Relaxed structures: K0.5Na0.5TaO3/Ba0.5Pb0.5TiO3 on LSAT(001)

Each layer is strained to the substrate's lattice, and an alloy is one ordered cell. In a superlattice, the layers' middles were held while the interfaces relaxed.

A superlattice of the two layers (Ba5K7Na6O72Pb6Ta13Ti11), relaxed in r2SCAN:
120
Lattice="5.463 0 0 0 5.463 0 0 0.0011 48.327" pbc="T T T"
O 4.097 1.329 0.009
O 1.334 1.364 0.013
O 1.359 4.114 0.004
O 4.148 4.074 0.006
Ba 2.73 0.019 2.035
O 2.738 2.741 1.996
Pb 5.454 2.843 2.087
O 0 5.399 2.095
Ti 5.461 0.058 3.999
O 1.38 1.343 4.06
O 4.093 1.349 4.06
Ti 2.728 2.763 4.107
O 1.357 4.051 4.063
O 4.107 4.053 4.062
Ba 2.731 0.016 6.083
O 2.734 2.738 6.078
Pb 5.46 2.814 6.096
O 0 5.41 6.111
Ti 0 0 8.102
O 1.358 1.374 8.101
O 4.102 1.37 8.102
Ti 2.732 2.732 8.102
O 1.361 4.093 8.101
O 4.105 4.089 8.102
O 0.001 0 10.127
Ba 2.732 0 10.127
Pb 0.001 2.732 10.127
O 2.73 2.732 10.127
Ti 0 0 12.152
O 1.358 1.374 12.153
O 4.102 1.37 12.152
Ti 2.732 2.732 12.152
O 1.361 4.093 12.153
O 4.105 4.089 12.152
Ba 2.731 0 14.178
O 5.462 0 14.178
O 2.733 2.731 14.178
Pb 5.462 2.731 14.178
O 1.382 1.381 16.201
O 4.132 1.398 16.2
Ti 2.697 2.713 16.197
O 1.385 4.115 16.204
O 4.118 4.109 16.201
Ti 5.441 5.434 16.193
O 5.46 0.044 18.231
O 2.784 2.729 18.228
Pb 5.375 2.658 18.209
Ba 2.715 5.45 18.239
O 1.388 1.385 20.247
O 4.167 1.431 20.242
Ti 2.681 2.709 20.248
O 1.367 4.094 20.242
O 4.123 4.113 20.247
Ti 5.435 5.422 20.239
Pb 5.409 2.687 22.068
K 2.727 5.46 22.166
O 0 0.029 22.291
O 2.766 2.732 22.289
O 3.906 1.174 24.278
O 1.143 1.594 24.339
Ta 2.721 2.729 24.287
O 4.326 3.874 24.34
O 1.573 4.305 24.267
Ta 5.46 5.454 24.283
O 0.004 0.002 26.297
K 2.733 0.002 26.29
O 2.733 2.736 26.297
Na 5.454 2.723 26.317
Ta 0.002 0.001 28.291
O 1.559 1.175 28.298
O 4.322 1.591 28.298
Ta 2.733 2.734 28.293
O 1.142 3.874 28.302
O 3.906 4.291 28.298
O 0 0.002 30.301
K 2.732 0.001 30.296
O 2.733 2.732 30.3
Na 5.462 2.731 30.295
Ta 0 0 32.298
O 3.905 1.174 32.298
O 1.142 1.59 32.297
Ta 2.732 2.732 32.298
O 4.321 3.874 32.298
O 1.558 4.29 32.297
O 0 0 34.301
K 2.731 0 34.301
Na 0 2.732 34.301
O 2.731 2.732 34.301
Ta 0 0.001 36.305
O 1.558 1.174 36.305
O 4.321 1.59 36.305
Ta 2.732 2.732 36.305
O 1.142 3.874 36.305
O 3.905 4.29 36.305
O 0 0.001 38.309
K 2.732 0.001 38.309
Na 0 2.732 38.309
O 2.732 2.732 38.309
Ta 0 0.001 40.302
O 3.906 1.176 40.308
O 1.143 1.591 40.309
Ta 2.731 2.733 40.299
O 4.321 3.875 40.308
O 1.558 4.29 40.307
K 2.732 0.002 42.304
Na 0 2.736 42.304
O 2.731 2.735 42.304
O 0.001 5.463 42.305
Ta 0 0.006 44.298
O 1.569 1.167 44.311
O 4.329 1.6 44.298
Ta 2.731 2.735 44.292
O 1.137 3.87 44.305
O 3.898 4.3 44.315
O 0 0.007 46.297
O 2.734 2.73 46.298
Na 5.459 2.754 46.346
K 2.731 0.003 46.361
Ti 5.461 0.024 48.166
Ta 2.73 2.742 48.271
